Relaxed structures: Pca21 CoAsS(120) on R3m BaTiO3(11-20)

1 cell of CoAsS(120) on 3 of BaTiO3(11-20), with [001] along [1-102]; the film is strained by +2.3% and −3.2% in the plane and +0.6% along its normal. The learned potential PET-MAD placed the film on the substrate, for up to three pairs of terminations. DFT then relaxed up to 6 Å on each side of the interface, with the rest of the substrate held and the rest of the film rigid, and the same atoms of each slab alone.

The interface (36 As, 21 Ba, 36 Co, 63 O, 36 S and 21 Ti atoms), relaxed in r2SCAN+rVV10:
213
Lattice="0.0153 5.6645 0 -12.0047 0 0 0 0 57.6" pbc="T T F"
O -10.03 4.232 6.996
O -6.028 4.232 6.996
O -2.026 4.232 6.996
Ba -8.007 5.642 8.028
Ba -4.006 5.642 8.028
Ba -0.004 5.642 8.028
O -8.044 2.667 8.172
O -4.043 2.667 8.172
O -0.041 2.667 8.172
Ti -10 3.031 8.251
Ti -5.999 3.031 8.251
Ti -1.997 3.031 8.251
O -10.047 1.244 9.512
O -6.046 1.244 9.512
O -2.044 1.244 9.512
O -10.034 4.158 9.663
O -6.033 4.158 9.663
O -2.031 4.158 9.663
Ti -9.947 0.079 10.97
Ti -5.945 0.079 10.97
Ti -1.943 0.079 10.97
Ba -7.998 2.823 11.026
Ba -3.997 2.823 11.026
Ba 0.005 2.823 11.026
O -8.064 5.612 10.973
O -4.062 5.612 10.973
O -0.061 5.612 10.973
O -10.043 1.338 12.391
O -6.042 1.338 12.391
O -2.04 1.338 12.391
O -10.036 4.17 12.426
O -6.034 4.17 12.426
O -2.032 4.17 12.426
O -8.064 2.771 13.822
O -4.062 2.771 13.822
O -0.06 2.771 13.822
Ti -9.958 2.886 13.822
Ti -5.956 2.886 13.822
Ti -1.955 2.886 13.822
Ba -7.99 5.661 13.822
Ba -3.989 5.661 13.822
Ba 0.013 5.661 13.822
O -10.036 4.17 15.218
O -6.034 4.17 15.218
O -2.032 4.17 15.218
O -10.043 1.338 15.253
O -6.042 1.338 15.253
O -2.04 1.338 15.253
Ti -9.966 0.054 16.649
Ti -5.964 0.054 16.649
Ti -1.962 0.054 16.649
Ba -7.998 2.829 16.649
Ba -3.997 2.829 16.649
Ba 0.005 2.829 16.649
O -8.056 5.604 16.649
O -4.054 5.604 16.649
O -0.053 5.604 16.649
O -10.043 1.338 18.045
O -6.042 1.338 18.045
O -2.04 1.338 18.045
O -10.036 4.17 18.08
O -6.034 4.17 18.08
O -2.032 4.17 18.08
O -8.064 2.771 19.476
O -4.062 2.771 19.476
O -0.06 2.771 19.476
Ti -9.958 2.886 19.476
Ti -5.956 2.886 19.476
Ti -1.955 2.886 19.476
Ba -7.99 5.661 19.476
Ba -3.989 5.661 19.476
Ba 0.013 5.661 19.476
O -6.04 4.179 20.83
O -2.027 4.164 20.843
O -10.049 1.332 20.939
O -6.055 1.343 20.928
O -2.022 1.34 20.937
O -10.042 4.139 20.894
Ti -5.936 0.037 22.292
Ti -9.999 0.089 22.331
Ti -1.932 0.065 22.332
Ba -11.985 2.82 22.327
Ba -8.037 2.812 22.293
Ba -3.977 2.807 22.261
O -8.104 5.581 22.327
O -4.058 5.599 22.305
O -0.028 5.592 22.321
O -6.035 4.077 23.539
O -1.994 4.143 23.605
O -6.055 1.233 23.752
O -2.026 1.225 23.777
O -10.069 1.31 23.772
O -10.077 4.219 23.913
O -4.035 2.744 25.038
Ti -5.971 2.944 24.986
O -0.072 2.64 25.139
O -8.064 2.684 25.106
Ti -1.976 3.035 25.05
Ba -8.033 5.654 25.065
Ba -3.999 0.006 25.227
Ti -9.993 2.926 25.215
Ba 0.004 5.612 25.327
O -6.1 4.407 26.046
O -1.987 4.256 26.275
O -10.068 3.773 26.806
S -5.797 1.844 27.428
Co -6.398 3.961 27.838
As -9.896 0.588 27.884
As -7.429 0.351 28.261
S -4.407 4.771 28.258
Co -9.935 4.152 28.87
Co -4.27 1.107 29.034
S -9.804 1.97 29.688
S -0.883 1.942 29.838
As -3.792 3.287 29.857
As -6.85 3.31 29.978
Co -7.761 1.184 30.345
Co -1.634 3.97 30.264
S -11.573 4.756 30.412
As -2.537 0.498 30.47
S -8.581 4.701 30.555
As -5.615 0.463 30.706
Co -11.316 1.21 31.307
Co -5.289 3.994 31.574
As -11.026 3.358 32.251
S -8.069 1.88 32.436
S -5.007 1.876 32.38
As -2.018 3.323 32.419
Co -2.934 1.182 32.737
Co -8.868 4.024 32.673
As -9.795 0.519 32.991
As -0.76 0.508 33.035
S -3.727 4.703 33.022
S -6.783 4.7 33.093
Co -6.49 1.191 33.888
Co -0.468 4.017 34.009
S -0.207 1.873 34.829
As -6.204 3.341 34.832
S -3.231 1.872 34.889
As -9.219 3.343 34.893
Co -10.138 1.189 35.234
Co -4.027 4.017 35.163
As -4.952 0.51 35.505
S -10.936 4.706 35.509
As -7.966 0.507 35.562
S -1.953 4.705 35.565
Co -1.69 1.191 36.385
Co -7.673 4.017 36.506
S -7.412 1.873 37.326
As -1.404 3.341 37.329
S -10.436 1.872 37.386
As -4.419 3.343 37.39
Co -5.338 1.189 37.731
Co -11.232 4.017 37.66
As -0.152 0.51 38.002
S -6.137 4.706 38.006
As -3.166 0.507 38.059
S -9.158 4.705 38.063
Co -8.895 1.191 38.882
Co -2.874 4.017 39.004
S -2.613 1.873 39.823
As -8.609 3.341 39.826
S -5.636 1.872 39.883
As -11.624 3.343 39.888
Co -0.538 1.189 40.228
Co -6.432 4.017 40.157
As -7.357 0.51 40.499
S -1.337 4.706 40.503
As -10.371 0.507 40.556
S -4.358 4.705 40.56
Co -4.095 1.191 41.379
Co -10.079 4.017 41.501
S -9.818 1.873 42.32
As -3.809 3.341 42.323
S -0.837 1.872 42.38
As -6.824 3.343 42.385
Co -7.743 1.189 42.726
Co -1.633 4.017 42.655
As -2.558 0.51 42.997
S -8.542 4.706 43
As -5.572 0.507 43.053
S -11.563 4.705 43.057
Co -11.3 1.191 43.876
Co -5.279 4.017 43.998
S -5.015 1.875 44.799
As -10.997 3.34 44.846
S -8.037 1.883 44.876
As -1.987 3.353 44.886
Co -2.934 1.195 45.194
Co -8.823 4.009 45.152
As -9.744 0.495 45.484
S -6.772 4.718 45.539
S -3.716 4.714 45.464
As -0.753 0.518 45.592
Co -6.502 1.169 46.339
Co -0.451 4.026 46.535
As -6.187 3.304 47.243
S -3.247 1.893 47.27
S -0.181 1.921 47.392
As -9.225 3.311 47.472
Co -10.145 1.127 47.626
Co -4.029 3.998 47.551
As -4.934 0.461 47.921
S -10.897 4.767 48.007
As -7.981 0.464 48.129
S -1.938 4.722 48.147
Co -1.81 1.278 48.682
Co -7.502 3.942 48.938
As -4.409 3.163 49.712
S -7.323 1.937 49.803
As -1.904 3.18 49.931
Co -5.358 1.089 50.02
S -6.001 4.742 50.477

The strained slab of Pca21 CoAsS(120) alone (36 As, 36 Co and 36 S atoms), relaxed in r2SCAN+rVV10:
108
Lattice="0.0153 5.6645 0 -12.0047 0 0 0 0 38.4" pbc="T T F"
S -5.803 2.007 7.673
Co -6.459 4.012 8.117
As -9.916 0.424 8.164
S -4.466 4.847 8.343
As -7.454 0.421 8.39
Co -4.306 1.189 9.202
Co -9.957 4.151 9.431
S -9.854 1.923 9.989
As -3.826 3.381 10.012
S -0.9 2.005 10.136
As -6.887 3.339 10.208
Co -1.664 4.026 10.518
Co -7.779 1.208 10.559
As -2.581 0.557 10.685
S -11.611 4.814 10.766
As -5.623 0.52 10.89
S -8.546 4.763 10.869
Co -11.35 1.246 11.605
Co -5.298 4.051 11.774
As -11.044 3.395 12.546
S -5.032 1.923 12.595
S -8.082 1.922 12.681
As -2.053 3.368 12.665
Co -8.871 4.074 12.939
Co -2.97 1.226 12.977
As -9.81 0.566 13.254
As -0.8 0.553 13.301
S -6.783 4.751 13.342
S -3.756 4.75 13.262
Co -6.513 1.236 14.142
Co -0.491 4.062 14.263
S -3.254 1.917 15.143
S -0.23 1.919 15.083
As -9.241 3.388 15.147
As -6.227 3.387 15.086
Co -4.05 4.062 15.417
Co -10.161 1.234 15.488
As -7.989 0.552 15.816
As -4.975 0.556 15.759
S -10.959 4.751 15.763
S -1.976 4.751 15.819
Co -1.713 1.236 16.639
Co -7.696 4.062 16.761
S -10.459 1.917 17.64
S -7.435 1.919 17.58
As -4.442 3.388 17.645
As -1.427 3.387 17.583
Co -11.255 4.062 17.914
Co -5.361 1.234 17.985
As -3.189 0.552 18.313
As -0.175 0.556 18.256
S -9.181 4.751 18.317
S -6.16 4.751 18.26
Co -8.918 1.236 19.136
Co -2.896 4.062 19.258
S -5.659 1.917 20.137
S -2.636 1.919 20.077
As -11.647 3.388 20.142
As -8.632 3.387 20.08
Co -6.455 4.062 20.412
Co -0.561 1.234 20.483
As -10.394 0.552 20.81
As -7.38 0.556 20.754
S -4.381 4.751 20.814
S -1.36 4.751 20.757
Co -4.118 1.236 21.633
Co -10.101 4.062 21.755
S -9.841 1.919 22.574
S -0.86 1.917 22.634
As -6.847 3.388 22.639
As -3.832 3.387 22.577
Co -1.655 4.062 22.909
Co -7.766 1.234 22.98
As -5.594 0.552 23.307
As -2.58 0.556 23.251
S -11.586 4.751 23.311
S -8.565 4.751 23.254
Co -11.323 1.236 24.13
Co -5.302 4.062 24.252
S -8.06 1.928 25.13
S -5.038 1.921 25.053
As -11.02 3.386 25.1
As -2.01 3.398 25.14
Co -2.957 1.24 25.448
Co -8.846 4.055 25.405
As -9.767 0.541 25.738
S -3.739 4.76 25.718
As -0.776 0.563 25.846
S -6.795 4.763 25.793
Co -6.525 1.215 26.593
Co -0.473 4.071 26.789
S -3.27 1.939 27.524
As -6.21 3.349 27.497
S -0.204 1.966 27.646
As -9.247 3.356 27.726
Co -4.051 4.044 27.805
Co -10.168 1.172 27.88
As -4.957 0.506 28.175
S -10.92 4.813 28.262
As -8.004 0.509 28.383
S -1.96 4.767 28.401
Co -1.833 1.324 28.936
Co -7.525 3.987 29.192
As -4.432 3.208 29.966
S -7.346 1.982 30.057
As -1.927 3.226 30.186
Co -5.381 1.134 30.274
S -6.024 4.787 30.731
